Relaxed structures: amorphous SiO2/HfO2 with an oxide layer of 75% B and 25% Th

Each slab has the added oxide between SiO2 below and HfO2 above. Learned potentials melted, quenched and relaxed it. DFT then relaxed only its middle, for up to 12 steps.

A slab (B6Hf24O109Si24Th2), relaxed in r2SCAN:
165
Lattice="10.5 0 0 0 10.5 0 0 0 29" pbc="T T F"
O 8.869 8.301 5.287
O 10.175 5.834 5.408
O 0.759 0.532 5.544
O 6.502 7.397 5.534
O 6.655 10.052 5.537
O 0.396 3.266 5.59
O 6.299 2.237 5.673
O 8.28 4 5.688
O 0.887 8.255 5.849
Si 7.415 8.677 5.931
Si 10.03 7.358 5.975
Si 9.808 4.388 6.082
O 5.803 4.938 6.086
Si 6.811 3.659 6.28
Si 0.844 1.93 6.395
Si 6.358 0.833 6.518
Si 0.954 9.727 6.53
Si 6.037 6.415 6.729
O 2.39 1.992 6.958
O 4.859 0.7 7.234
O 2.43 9.941 7.198
O 7.738 0.859 7.417
O 4.779 7.23 7.371
O 9.678 7.114 7.538
O 10.222 1.77 7.594
O 7.6 8.695 7.573
O 10.159 9.803 7.552
Si 3.263 0.778 7.668
O 9.866 4.404 7.697
O 6.827 3.411 7.876
O 7.197 6.24 7.888
Si 9.21 0.554 8.064
Si 8.287 7.394 8.306
O 2.878 5.903 8.438
O 4.265 3.652 8.695
Si 3.914 7.117 8.714
O 1.574 3.828 9.047
Si 5.82 3.374 9.109
Si 10.465 4.021 9.132
Si 3 4.51 9.247
O 3.092 0.952 9.288
O 3.032 8.348 9.287
O 8.918 0.287 9.63
O 5.929 1.912 9.78
O 4.895 6.717 9.948
O 8.619 7.598 9.861
O 10.064 2.699 9.991
O 9.908 5.192 10.111
O 6.356 4.47 10.15
O 0.732 8.063 10.592
O 3.297 4.819 10.831
Si 2.313 8.368 10.762
Si 2.885 0.855 10.897
Si 9.689 7.887 11.073
Si 8.621 0.198 11.227
Si 4.191 6.122 11.298
O 2.441 9.869 11.33
Si 5.865 1.572 11.365
O 1.706 1.889 11.474
Si 0.119 2.395 11.501
O 7.046 0.471 11.601
O 4.303 1.164 11.649
Si 9.538 5.099 11.701
O 3.111 7.286 11.725
Si 6.476 4.45 11.762
O 9.097 9.236 11.751
O 9.569 1.273 11.995
O 8.013 4.759 12.124
O 9.723 6.652 12.148
O 6.159 2.925 12.209
O 0.01 3.873 12.259
O 5.38 5.575 12.271
O 0.377 1.899 14.371
O 4.54 3.43 14.443
Th 2.468 2.648 14.559
O 2.962 0.505 14.767
B 5.364 3.61 15.47
O 3.464 8.797 15.469
B 2.688 9.933 15.539
O 6.539 2.911 15.576
O 3.887 6.538 15.951
Th 10.271 1.12 16.233
O 2.615 4.524 16.248
B 3.627 7.787 16.38
O 1.595 9.904 16.41
O 5.062 4.495 16.514
O 1.74 2.202 16.592
B 3.759 5.297 16.61
O 6.134 9.048 16.599
O 8.588 9.495 16.611
B 7.276 2.772 16.713
O 8.622 2.941 16.693
B 7.429 8.788 16.881
O 3.512 8.078 17.768
O 6.691 2.525 17.945
Hf 1.895 3.693 18.032
O 7.632 7.833 17.956
O 0.059 2.7 18.202
O 3.713 5.391 18.175
O 3.764 2.837 18.301
O 0.251 5.207 18.301
O 0.093 0.133 18.355
O 3.668 0.063 18.361
O 7.23 5.096 18.408
O 0.217 8.093 18.368
Hf 5.344 9.422 18.441
Hf 1.867 9.38 18.488
Hf 9.058 4.083 18.557
O 7.173 10.381 18.612
Hf 5.372 4.041 18.66
Hf 9.03 9.233 18.751
O 5.447 7.811 19.641
Hf 7.237 6.648 19.748
Hf 3.659 1.492 19.84
Hf 0.296 6.63 19.811
Hf 3.632 6.659 19.801
Hf 7.1 1.408 19.878
Hf 0.161 1.501 19.892
O 1.888 2.609 19.906
O 8.781 2.619 19.918
O 2.098 7.924 19.946
O 5.465 2.634 20.146
O 1.863 0.097 20.232
O 8.898 7.798 20.157
O 5.356 0.093 20.293
O 8.992 0.103 20.341
O 9.014 5.323 20.251
O 1.992 5.411 20.29
O 5.392 5.364 20.269
O 0.178 1.25 21.945
O 3.681 1.245 21.944
O 7.186 1.249 21.948
O 0.181 6.5 21.957
O 3.683 6.495 21.953
O 7.189 6.498 21.953
O 3.681 3.969 22.142
O 7.186 3.972 22.148
O 0.185 9.22 22.145
O 3.686 9.218 22.139
O 7.189 9.22 22.142
O 0.185 3.973 22.153
Hf 1.934 5.087 22.44
Hf 5.434 5.086 22.434
Hf 8.935 5.089 22.441
Hf 1.936 10.335 22.424
Hf 5.437 10.336 22.428
Hf 8.937 10.339 22.431
Hf 0.183 2.497 23.535
Hf 3.682 2.498 23.53
Hf 7.184 2.5 23.535
Hf 0.186 7.754 23.54
Hf 3.687 7.752 23.534
Hf 7.188 7.752 23.535
O 1.931 1.204 23.895
O 5.433 1.205 23.901
O 8.933 1.207 23.905
O 1.936 6.458 23.911
O 5.439 6.456 23.905
O 8.935 6.459 23.915
O 1.935 3.646 23.967
O 5.43 3.646 23.957
O 8.933 3.648 23.967
O 1.939 8.901 23.958
O 5.437 8.898 23.956
O 8.937 8.903 23.962

A slab (B6Hf24O109Si24Th2), relaxed in r2SCAN:
165
Lattice="10.5 0 0 0 10.5 0 0 0 29" pbc="T T F"
O 4.819 0.511 5.333
O 2.461 5.691 5.497
O 5.513 8.206 5.485
O 7.657 6.452 5.638
O 1.726 8.403 5.6
O 7.354 10.024 5.601
O 10.147 10.12 5.573
O 2.208 0.648 5.661
O 3.628 3.132 5.687
O 5.112 5.533 5.674
O 10.402 6.494 5.867
Si 5.764 9.775 5.928
Si 3.611 1.467 6.01
Si 3.704 4.766 6.099
Si 6.106 6.777 6.077
Si 1.471 6.856 6.134
Si 1.202 9.896 6.08
Si 8.765 9.824 6.418
Si 8.962 6.721 6.609
O 8.879 8.307 7.014
O 5.441 9.821 7.535
O 8.666 0.412 7.607
O 3.866 1.414 7.61
O 3.632 4.993 7.72
O 1.766 6.825 7.743
O 6.324 6.992 7.682
O 1.096 9.805 7.684
O 8.414 3.063 7.755
O 8.94 5.704 7.888
Si 5.03 0.634 8.427
Si 7.987 1.631 8.404
O 6.371 1.542 8.477
Si 3.048 6.274 8.565
Si 8.961 4.293 8.685
O 4.09 7.516 8.763
O 0.04 3.918 9.046
Si 5.67 7.213 9.133
Si 0.819 9.553 9.269
O 0.048 8.141 9.522
O 2.337 5.546 9.834
O 4.583 0.261 9.901
O 8.518 1.724 9.948
O 6.348 8.444 9.895
O 2.28 9.507 9.927
O 8.023 4.459 9.953
O 5.838 5.906 10.119
O 10.484 0.14 10.162
Si 0.962 4.722 10.158
O 2.465 1.571 10.574
Si 3.183 0.099 10.693
Si 10.047 7.369 10.845
Si 9.155 0.637 10.949
Si 6.792 4.834 10.893
O 10.482 5.825 10.854
O 8.46 7.466 11.075
O 8.074 9.984 11.118
O 1.371 3.603 11.226
Si 7.281 8.595 11.216
O 5.984 3.488 11.307
B 1.92 2.396 11.503
O 0.263 8.162 12.11
O 3.498 10.058 12.155
O 7.469 5.349 12.287
O 9.421 1.177 12.483
O 6.393 8.568 12.545
O 1.907 2.02 12.812
Si 5.642 2.833 12.762
O 5.842 1.252 12.88
O 4.128 3.278 13.091
B 0.175 8.1 13.427
O 9.119 3.542 13.56
Si 7.801 4.528 13.635
Th 4.99 9.886 13.701
Si 9.377 1.966 13.895
Si 2.966 2.551 13.918
O 6.542 3.565 13.916
O 10.437 6.883 14.103
O 0.23 9.226 14.218
O 3.446 1.18 14.678
B 0.904 6.02 14.729
O 2.18 6.335 14.744
O 0.25 1.753 14.773
O 8.015 5.564 14.843
O 2.991 9.13 14.898
O 8.186 1.539 15.024
O 2.324 3.563 14.982
B 10.026 9.418 15.401
O 0.207 5.101 15.504
O 8.788 8.722 15.484
O 6.441 9.223 15.677
Hf 1.963 0.165 15.766
Hf 9.197 6.586 15.972
Hf 0.767 3.178 16.122
B 8.083 2.222 16.23
Hf 2.792 7.585 16.193
B 7.667 9.305 16.183
O 4.685 7.363 16.334
O 0.002 10.183 16.343
O 9.165 2.959 16.684
O 0.487 7.266 16.885
O 2.162 1.752 16.992
O 7.002 2.203 17.104
O 7.795 6.879 17.326
O 2.432 9.422 17.329
O 7.755 9.584 17.515
Hf 5.962 8.061 17.63
O 2.709 6.352 17.923
O 0.807 3.365 18.147
O 4.285 1.234 18.735
O 5.693 6.326 18.744
Hf 5.904 2.344 18.77
O 4.404 3.829 18.822
O 9.653 5.376 18.753
Hf 0.746 6.719 18.773
O 4.8 9.023 18.822
Hf 2.624 2.641 18.873
O 9.774 0.814 19.119
Th 9.316 2.896 19.108
Hf 7.857 6.224 19.246
Hf 3.092 9.835 19.184
Hf 3.882 5.713 19.337
O 9.824 8.037 19.279
Hf 8.742 9.675 19.299
O 7.261 4.266 19.641
O 7.149 1.145 19.737
O 1.946 1.006 19.77
O 2.102 4.623 19.792
O 2.031 8.076 19.762
O 7.243 8.122 19.754
O 3.244 2.767 21.361
O 8.496 2.768 21.379
O 3.239 6.266 21.361
O 8.491 6.271 21.379
O 3.245 9.78 21.362
O 8.5 9.777 21.38
O 0.714 2.768 21.566
O 5.97 2.77 21.572
O 0.711 6.267 21.562
O 5.966 6.271 21.565
O 0.717 9.769 21.567
O 5.971 9.773 21.571
Hf 1.831 1.02 21.848
Hf 1.827 4.518 21.845
Hf 1.826 8.018 21.844
Hf 7.086 1.021 21.865
Hf 7.081 4.52 21.861
Hf 7.081 8.021 21.862
Hf 4.489 6.269 22.95
Hf 4.491 2.769 22.952
Hf 9.748 2.765 22.962
Hf 9.745 6.266 22.961
Hf 4.494 9.773 22.95
Hf 9.75 9.768 22.962
O 3.2 1.024 23.323
O 8.454 1.02 23.341
O 3.196 4.521 23.318
O 8.45 4.519 23.335
O 3.197 8.022 23.313
O 8.451 8.02 23.335
O 0.397 1.017 23.382
O 5.64 1.02 23.384
O 0.393 4.516 23.38
O 5.636 4.522 23.379
O 0.393 8.014 23.377
O 5.636 8.02 23.381

A slab (B6Hf24O109Si24Th2), relaxed in r2SCAN:
165
Lattice="10.5 0 0 0 10.5 0 0 0 29" pbc="T T F"
O 3.032 5.545 5.278
O 1.016 7.548 5.312
O 3.666 2.724 5.354
O 10.329 9.98 5.503
O 8.821 7.913 5.579
O 4.324 0.111 5.739
O 6.169 8.656 5.703
O 1.853 0.997 5.886
O 6.963 6.157 5.942
O 3.54 8.05 5.94
O 9.912 2.078 5.999
Si 3.625 4.202 6.044
Si 2.386 6.914 5.96
Si 10.304 8.427 5.981
Si 3.38 1.358 6.206
Si 7.364 7.682 6.246
Si 0.332 0.782 6.321
Si 4.714 9.126 6.284
O 7.902 3.769 6.431
O 5.187 4.408 6.411
O 10.488 4.592 6.723
Si 6.7 4.818 6.788
Si 9.413 3.357 6.866
O 2.556 3.998 7.267
O 1.871 6.428 7.443
O 10.494 8.426 7.611
Si 1.29 4.928 7.679
O 3.558 1.579 7.813
O 7.48 7.823 7.846
O 0.295 0.471 7.925
O 4.841 9.188 7.885
O 9.469 2.91 8.427
O 6.757 5.049 8.4
Si 10.331 9.633 8.7
O 4.723 3.605 9.027
O 8.745 9.736 9.069
Si 4.277 2.035 9.196
O 0.709 4.725 9.18
Si 7.738 8.482 9.255
O 5.363 0.832 9.399
Si 5.077 9.731 9.381
Si 10.398 3.381 9.683
Si 5.911 4.535 9.658
O 6.4 9.019 9.965
O 8.357 7.259 10.1
O 1.091 2.453 10.233
O 0.472 9.369 10.175
O 3.807 9.244 10.275
O 5.472 5.891 10.42
O 3.495 2.009 10.597
O 6.837 3.699 10.683
O 9.431 3.432 10.952
Si 2.256 2.751 11.346
Si 8.089 3.888 11.692
Si 8.369 6.965 11.685
Si 0.395 8.803 11.697
Si 3.436 8.697 11.754
O 2.57 4.247 11.874
Si 5.565 6.45 11.946
O 1.876 8.21 11.934
O 8.445 5.417 12.073
O 4.209 7.327 12.123
O 9.747 7.735 12.099
O 6.884 7.381 12.234
O 1.954 1.937 12.712
O 3.722 9.819 12.849
O 0.204 9.971 12.873
O 7.763 3.083 13.029
O 5.353 5.244 12.979
O 8.547 0.915 13.442
B 7.703 1.957 13.793
Th 3.339 5.11 13.838
Si 9.528 10.307 14.012
Th 2.406 0.456 14.154
O 8.785 8.922 14.344
O 6.849 1.854 14.826
O 8.225 6.674 15.013
O 4.102 7.098 14.954
O 10.489 0.472 15.188
O 3.977 3.554 15.313
B 8.712 7.932 15.316
B 4.929 7.852 15.498
O 4.247 0.818 15.557
O 6.48 4.722 15.688
O 1.813 5.242 15.668
O 1.598 2.068 15.813
O 9.095 4.131 15.784
Si 7.978 5.296 15.874
B 0.392 1.507 16.09
O 5.742 8.649 16.06
Hf 5.85 2.911 16.158
O 2.723 9.597 16.209
O 9.136 8.236 16.541
B 3.741 10.493 16.47
B 1.247 5.742 16.791
Hf 2.762 3.5 17.079
O 10.217 1.833 17.212
O 1.229 6.975 17.377
O 8.114 5.532 17.527
O 4.458 2.55 17.65
O 7.383 2.756 17.682
O 0.703 4.718 17.672
O 3.619 5.142 17.71
Hf 9.225 3.644 17.804
O 4.11 10.465 17.817
O 7.528 10.436 17.876
Hf 5.868 9.23 18.106
O 0.526 9.859 18.102
Hf 2.373 8.921 18.299
Hf 9.107 9.047 18.32
O 4.296 7.925 18.387
O 7.207 7.982 18.748
O 2.165 2.237 18.765
Hf 0.521 1.07 19.297
Hf 3.929 6.154 19.338
Hf 4.138 1.424 19.393
Hf 7.498 1.395 19.38
O 9.363 2.34 19.447
Hf 0.663 6.141 19.362
Hf 7.711 6.195 19.4
O 9.559 7.442 19.409
O 9.338 4.916 19.735
O 2.155 7.524 19.668
O 5.814 2.328 19.849
O 5.838 5.472 19.755
O 2.379 10.35 19.808
O 5.703 10.307 19.807
O 2.281 4.994 19.933
O 9.243 10.371 19.89
O 0.555 0.981 21.499
O 4.062 0.983 21.494
O 7.565 0.977 21.503
O 0.551 6.229 21.5
O 4.061 6.228 21.496
O 7.557 6.228 21.499
O 0.556 3.704 21.688
O 4.059 3.707 21.689
O 7.556 3.7 21.689
O 0.56 8.956 21.691
O 4.064 8.958 21.679
O 7.566 8.953 21.691
Hf 2.306 4.824 21.981
Hf 5.81 4.825 21.983
Hf 9.305 4.823 21.981
Hf 2.313 10.076 21.977
Hf 5.816 10.076 21.978
Hf 9.312 10.076 21.989
Hf 0.558 2.24 23.08
Hf 4.06 2.241 23.078
Hf 7.558 2.239 23.084
Hf 0.557 7.49 23.08
Hf 4.059 7.493 23.073
Hf 7.559 7.488 23.081
O 2.314 0.952 23.445
O 5.81 0.952 23.447
O 2.307 6.204 23.445
O 9.313 0.951 23.46
O 2.307 3.393 23.508
O 5.808 3.393 23.513
O 9.306 3.391 23.509
O 5.81 6.202 23.452
O 9.307 6.199 23.452
O 2.313 8.643 23.502
O 5.808 8.644 23.503
O 9.31 8.641 23.516

A slab (B6Hf24O109Si24Th2), relaxed in r2SCAN:
165
Lattice="10.5 0 0 0 10.5 0 0 0 29" pbc="T T F"
O 9.397 2.346 5.351
O 0.727 4.237 5.384
O 8.346 4.826 5.358
O 1.41 1.772 5.821
Si 9.644 3.925 5.753
O 10.32 10.194 5.842
O 3.377 3.662 6.028
O 6.551 6.678 5.964
Si 10.37 1.303 6.137
Si 1.814 3.294 6.231
O 2.364 9.515 6.346
Si 7.235 5.285 6.474
O 6.019 4.172 6.619
O 4.699 8.564 6.57
Si 0.819 9.331 6.796
O 4.219 6.012 6.889
Si 4.443 4.417 7.012
Si 5.361 7.169 6.956
O 0.429 7.787 7.125
O 9.6 4.135 7.339
Si 3.451 9.07 7.474
O 9.992 1.498 7.718
O 1.483 3.366 7.829
O 7.773 5.666 7.984
O 2.749 7.837 8.312
O 0.869 9.965 8.296
O 4.112 3.984 8.537
Si 0.24 4.218 8.458
Si 1.226 7.245 8.473
O 5.928 7.349 8.484
O 4.053 10.207 8.477
O 0.948 5.666 8.569
Si 10.428 0.563 8.972
Si 6.913 6.286 9.227
O 8.917 0.38 9.444
O 6.586 10.109 9.438
Si 5.098 0.228 9.585
O 5.156 1.877 9.709
Si 4.016 3.073 9.848
O 10.371 3.627 9.907
O 0.721 7.817 9.941
O 2.734 2.145 10.1
O 7.952 7.086 10.119
O 8.081 3.858 10.339
O 6.148 5.29 10.298
O 0.634 0.889 10.393
Si 7.835 10.349 10.456
B 9.3 3.433 10.73
O 4.598 10.009 10.925
O 3.867 4.218 11.011
Si 1.837 1.5 11.263
O 1.665 5.844 11.295
O 8.662 9.214 11.258
Si 6.928 4.332 11.398
Si 0.747 7.177 11.434
Si 8.374 7.667 11.545
O 7.298 0.789 11.643
Si 3.123 5.386 11.835
O 9.722 6.858 11.919
O 9.355 2.856 11.953
O 3.972 6.766 12.005
O 6.153 3.054 12.086
O 2.586 0.416 12.215
O 1.376 2.641 12.316
Si 4.063 10.296 12.392
O 7.18 7.768 12.632
O 7.465 5.077 12.726
O 1.286 8.11 12.669
Si 6.482 1.603 12.755
B 4.452 7.576 12.989
O 5.076 0.857 13.115
Si 10.465 2.57 13.105
O 4.098 8.881 13.152
O 2.788 4.788 13.285
O 10.249 1.099 13.693
B 6.692 7.204 13.777
O 5.342 7.062 13.918
O 7.402 1.689 14.121
O 10.195 3.698 14.238
Si 0.828 8.099 14.236
B 3.363 4.048 14.263
O 4.687 4.021 14.599
O 10.035 9.022 14.626
O 0.159 6.68 14.698
O 7.507 6.846 14.805
Th 7.556 4.37 14.864
Hf 8.925 0.391 14.954
O 2.124 8.298 15.206
O 2.491 3.64 15.263
Hf 0.712 4.888 15.566
O 2.561 6.045 15.958
O 9.081 5.301 16.064
B 2.704 7.422 16.115
Hf 9.07 7.508 16.101
O 9.355 1.463 16.456
O 8.503 9.504 16.491
Hf 4 4.508 16.554
O 6.058 4.94 16.593
O 3.467 7.874 17.134
O 6.448 1.982 17.41
O 0.797 4.293 17.386
O 0.07 7.437 17.38
O 3.969 2.932 17.713
O 7.59 7.291 17.824
Hf 9.268 0.226 18.085
O 3.124 0.393 18.061
Hf 5.142 0.583 18.139
O 0.743 10.363 18.157
O 4.145 5.49 18.406
Hf 6.686 5.506 18.395
B 2.075 10.14 18.443
O 8.204 4.178 18.528
O 7.234 0.033 18.727
O 5.194 9.152 18.882
Hf 3.789 7.538 19.077
Hf 7.236 2.5 19.155
Hf 0.356 7.911 19.266
Hf 7.164 8.564 19.342
O 2.238 9.029 19.272
Th 0.003 4.182 19.353
O 9.182 9.085 19.417
O 9.161 1.753 19.541
Hf 3.973 3.664 19.525
O 5.978 4.095 19.686
O 5.371 1.573 19.811
O 2.064 3.719 19.826
O 9.533 6.364 19.835
O 2.033 6.63 19.809
O 5.8 6.868 19.783
O 0.394 2.664 21.429
O 3.9 2.66 21.427
O 7.4 2.662 21.428
O 0.393 7.916 21.441
O 3.899 7.912 21.439
O 7.401 7.914 21.44
O 0.401 0.136 21.628
O 3.901 0.134 21.624
O 7.402 0.134 21.628
O 0.402 5.389 21.635
O 3.902 5.387 21.631
O 7.404 5.387 21.632
Hf 2.151 1.25 21.91
Hf 5.653 1.249 21.91
Hf 9.151 1.252 21.913
Hf 2.152 6.502 21.924
Hf 5.654 6.501 21.924
Hf 9.152 6.505 21.927
Hf 0.402 3.913 23.016
Hf 3.902 3.912 23.013
Hf 7.403 3.911 23.015
Hf 0.401 9.169 23.023
Hf 3.902 9.167 23.019
Hf 7.402 9.167 23.022
O 2.151 2.619 23.381
O 5.652 2.618 23.382
O 9.15 2.619 23.388
O 2.155 5.059 23.447
O 5.652 5.058 23.446
O 9.153 5.06 23.448
O 2.149 7.873 23.394
O 5.651 7.872 23.396
O 9.149 7.873 23.402
O 2.153 10.314 23.441
O 5.651 10.314 23.442
O 9.152 10.316 23.444

A slab (B6Hf24O109Si24Th2), relaxed in r2SCAN:
165
Lattice="10.5 0 0 0 10.5 0 0 0 29" pbc="T T F"
O 9.19 0.723 5.321
O 6.332 1.3 5.301
O 3.861 0.31 5.464
O 1.359 10.039 5.547
O 3.289 8.157 5.728
O 3.444 5.372 5.88
Si 7.74 1.018 6.075
Si 2.856 9.693 6.11
Si 10.483 0.13 6.192
Si 4.929 1.329 6.154
O 4.402 2.863 6.234
Si 3.821 6.833 6.507
O 5.456 6.79 6.524
Si 3.469 4.04 6.83
O 7.414 4.981 6.794
O 1.947 3.514 6.88
O 8.003 7.577 6.89
O 7.447 10.14 6.857
O 9.841 3.925 7.028
O 0.426 1.409 7.063
O 7.867 2.301 7.062
O 9.927 9.384 7.066
Si 6.879 6.454 7.218
Si 0.567 2.962 7.454
Si 8.284 3.799 7.489
Si 8.409 9.022 7.495
O 5.157 0.792 7.688
O 3.045 9.826 7.74
O 3.082 6.84 7.985
O 3.98 4.497 8.335
O 5.314 8.679 8.508
Si 4.472 10.071 8.514
O 6.716 6.516 8.838
O 0.556 2.949 9.072
O 8.104 3.951 9.081
O 8.279 9.181 9.087
Si 3.357 5.749 9.164
Si 5.678 7.486 9.611
O 2.089 5.059 9.916
O 4.215 0.166 9.993
O 4.414 6.569 10.114
Si 1.576 3.513 10.21
O 2.921 2.576 10.284
Si 7.957 3.781 10.656
Si 7.873 9.042 10.664
O 6.465 8.221 10.807
Si 3.274 1.127 10.89
O 8.343 2.215 10.978
O 1.887 0.356 11.193
O 6.473 4.027 11.216
O 9.037 4.806 11.332
O 7.61 10.495 11.31
O 0.74 3.418 11.594
O 8.975 8.261 11.556
B 7.695 1.28 11.709
O 4.116 1.341 12.315
Si 10.316 4.583 12.279
O 0.902 8.722 12.443
O 0.908 5.774 12.508
Si 1.753 10.066 12.607
O 3.345 4.705 12.81
O 7.046 1.679 12.892
Si 9.861 8.454 12.903
Th 5.358 3.941 13.092
O 3.274 9.72 13.061
B 4.218 0.21 13.175
O 6.235 5.964 13.37
Si 2.096 5.372 13.572
O 9.377 9.811 13.645
O 1.124 0.59 13.699
O 9.69 4.316 13.777
O 9.8 7.294 14.024
O 5.184 0.117 14.077
O 9.229 1.767 14.219
Si 7.625 1.696 14.432
Si 10.197 0.47 14.46
O 1.398 4.23 14.576
O 2.491 6.54 14.61
Si 6.382 6.816 14.696
B 0.063 4.394 14.834
O 7.326 8.14 14.863
O 6.821 3.005 15.009
O 5.014 7.523 15.274
O 4.715 4.668 15.393
O 7.347 0.446 15.47
Hf 5.735 9.498 15.641
O 7.114 5.853 15.85
O 10.34 0.178 16.013
O 10.112 4.815 16.077
Th 9.186 7.087 16.076
Hf 3.598 6.182 16.214
O 4.082 9.935 16.616
Hf 6.311 4.142 16.659
O 9.091 2.335 16.858
Hf 8.597 0.488 17.227
O 9.128 8.936 17.264
O 2.223 5.25 17.442
O 5.029 2.62 17.615
O 0.977 7.509 17.564
O 6.505 9.143 17.598
O 4.089 7.44 17.774
O 1.389 2.779 17.891
Hf 9.973 3.68 17.867
O 4.844 5.072 17.855
O 7.88 4.388 18.05
O 6.995 1.343 18.085
Hf 3.22 3.718 18.339
O 7.661 7.185 18.398
Hf 0.222 9.128 18.447
Hf 3.76 9.358 18.429
B 5.963 2.041 18.452
B 6.73 8.206 18.544
O 1.948 10.25 18.721
O 9.896 0.434 18.856
O 10.113 5.413 19.09
Hf 1.357 6.425 19.276
O 4.635 0.287 19.466
Hf 1.068 1.528 19.462
Hf 4.645 6.371 19.501
Hf 8.059 5.679 19.629
O 5.934 8.137 19.698
O 5.771 2.325 19.845
O 10.075 2.85 19.837
O 2.985 5.163 19.797
O 2.918 2.476 19.941
O 2.897 7.872 19.909
O 10.261 7.964 19.927
O 6.245 5.301 20.086
B 4.897 1.318 20.22
O 1.137 1.45 21.57
O 8.136 1.45 21.571
O 4.633 1.45 21.572
O 1.137 6.701 21.574
O 4.635 6.7 21.575
O 8.133 6.702 21.575
O 1.134 3.971 21.763
O 4.635 3.972 21.767
O 8.136 3.972 21.765
O 1.135 9.221 21.765
O 4.638 9.224 21.764
O 8.134 9.222 21.768
Hf 2.884 2.854 22.055
Hf 6.385 2.855 22.055
Hf 9.885 2.854 22.055
Hf 2.886 8.104 22.058
Hf 6.384 8.103 22.061
Hf 9.885 8.104 22.059
Hf 1.136 0.189 23.151
Hf 4.636 0.189 23.153
Hf 8.136 0.187 23.154
Hf 1.135 5.437 23.153
Hf 4.634 5.438 23.156
Hf 8.135 5.438 23.154
O 2.884 1.478 23.528
O 6.386 1.472 23.523
O 9.885 1.474 23.524
O 2.885 6.728 23.531
O 6.382 6.723 23.53
O 9.885 6.725 23.528
O 2.882 4.287 23.582
O 6.386 4.283 23.584
O 9.886 4.285 23.582
O 2.886 9.538 23.581
O 6.384 9.532 23.59
O 9.886 9.534 23.586

A slab (B6Hf24O109Si24Th2), relaxed in r2SCAN:
165
Lattice="10.5 0 0 0 10.5 0 0 0 29" pbc="T T F"
O 3.067 4.83 5.339
O 4.667 7.1 5.407
O 5.625 4.54 5.459
O 2.52 8.545 5.534
O 5.421 1.825 5.719
O 1.335 2.779 5.748
O 0.708 10.421 5.791
Si 4.436 5.567 5.853
O 0.04 7.7 5.868
O 4.965 9.688 5.851
O 9.241 5.176 5.979
Si 4.02 8.399 6.143
O 3.071 0.876 6.24
O 7.597 3.036 6.218
Si 5.995 3.208 6.324
Si 1.106 8.886 6.251
Si 1.522 1.25 6.354
Si 2.011 4.146 6.381
Si 4.64 0.647 6.485
Si 10.241 6.297 6.646
O 1.077 5.396 6.835
Si 8.636 4.002 6.949
O 4.352 5.691 7.473
O 9.753 3.099 7.689
O 2.792 3.655 7.734
O 5.402 3.393 7.848
O 3.855 8.33 7.773
O 1.115 1.322 7.899
O 1.316 8.785 7.878
O 5.012 0.699 8.069
O 7.817 4.798 8.105
O 9.558 6.74 8.066
Si 4.153 4.334 8.332
Si 10.461 2.067 8.707
Si 2.661 8.774 8.795
Si 8.626 5.834 9.034
Si 4.296 0.611 9.491
O 3.006 10.155 9.489
O 9.246 1.337 9.561
O 3.616 2.019 9.763
O 0.8 2.909 9.836
O 7.712 6.824 9.932
O 4.112 4.438 9.978
O 9.664 5.155 10.043
O 2.569 7.738 10.041
O 5.34 0.208 10.644
Si 3.885 3.091 10.917
Si 8.863 1.768 11.119
O 8.389 3.32 11.29
Si 0.923 2.901 11.453
Si 9.307 4.629 11.528
Si 7.971 7.167 11.496
Si 2.482 7.813 11.643
O 7.555 1.011 11.737
O 5.205 2.58 11.742
O 9.115 8.325 11.726
O 10.355 1.68 11.849
O 2.514 3.024 11.834
Si 5.903 1.071 11.915
O 6.538 7.607 12.06
O 1.308 8.922 12.102
O 0.22 4.191 12.159
O 8.511 5.827 12.273
O 1.975 6.433 12.27
O 3.922 8.097 12.447
Si 10.304 8.771 12.757
Si 5.293 7.344 13.06
O 5.406 0.412 13.298
O 5.113 5.733 13.3
O 9.722 10.13 13.504
O 10.363 7.779 14.026
Hf 1.658 6.636 14.196
B 4.342 5.063 14.262
O 0.826 1.22 14.362
O 5.719 8.122 14.418
B 10.275 0.389 14.546
O 4.523 3.735 14.597
O 0.66 5.119 14.749
O 6.806 3.23 14.799
O 3.346 5.729 14.864
B 5.495 2.894 15.05
Th 4.446 9.949 15.113
O 9.114 3.208 15.156
B 7.895 2.722 15.448
B 1.539 1.675 15.461
O 2.465 8.066 15.474
Th 8.226 8.783 15.563
O 9.694 0.163 15.762
O 5.203 1.786 15.802
O 2.618 0.932 15.86
O 8.976 6.507 16.057
Hf 10.315 4.332 16.223
O 6.419 9.948 16.16
O 1.195 2.713 16.268
O 7.8 1.789 16.457
B 7.959 6.011 16.776
O 6.842 6.865 16.88
Hf 2.321 7.217 17.302
O 4.425 8.068 17.337
O 8.05 4.799 17.374
O 1.156 5.452 17.525
O 0.686 8.237 17.451
O 4.277 0.057 17.598
Hf 6.155 1.146 17.616
O 8.366 9.715 17.645
Hf 9.425 1.133 17.822
O 4.56 5.639 17.847
Si 5.501 6.949 17.828
Hf 2.693 1.367 17.947
O 0.859 0.479 18.034
O 4.817 2.491 18.34
O 10.017 3.112 18.251
O 7.668 2.038 18.838
O 2.429 3.028 18.994
O 2.575 8.163 19.132
Hf 8.038 3.961 19.245
Hf 4.306 4.191 19.247
Hf 0.953 4.396 19.245
O 6.079 7.727 19.175
Hf 0.692 9.181 19.176
Hf 4.325 9.287 19.2
Hf 7.92 8.904 19.412
O 6.143 10.379 19.53
O 9.59 7.99 19.578
O 9.509 0.097 19.705
O 2.83 0.182 19.7
O 6.236 4.83 19.705
O 9.617 5.137 19.803
O 2.673 5.385 19.801
O 0.909 4.099 21.383
O 4.406 4.097 21.385
O 7.906 4.098 21.383
O 0.908 9.349 21.382
O 4.406 9.347 21.383
O 7.908 9.348 21.38
O 0.909 1.376 21.576
O 4.408 1.375 21.577
O 7.907 1.375 21.576
O 0.909 6.625 21.577
O 4.408 6.624 21.58
O 7.909 6.624 21.576
Hf 2.658 0.262 21.867
Hf 6.157 0.262 21.866
Hf 9.658 0.262 21.865
Hf 2.657 5.511 21.869
Hf 6.158 5.511 21.868
Hf 9.659 5.511 21.867
Hf 0.909 2.847 22.966
Hf 4.408 2.846 22.967
Hf 7.908 2.847 22.966
Hf 0.908 8.098 22.966
Hf 4.409 8.097 22.967
Hf 7.909 8.097 22.964
O 2.655 4.142 23.343
O 6.157 4.143 23.342
O 9.658 4.14 23.339
O 2.656 9.392 23.34
O 6.159 9.393 23.339
O 9.656 9.391 23.337
O 2.659 1.7 23.391
O 6.158 1.701 23.391
O 9.657 1.7 23.39
O 2.658 6.951 23.392
O 6.159 6.952 23.39
O 9.658 6.95 23.391
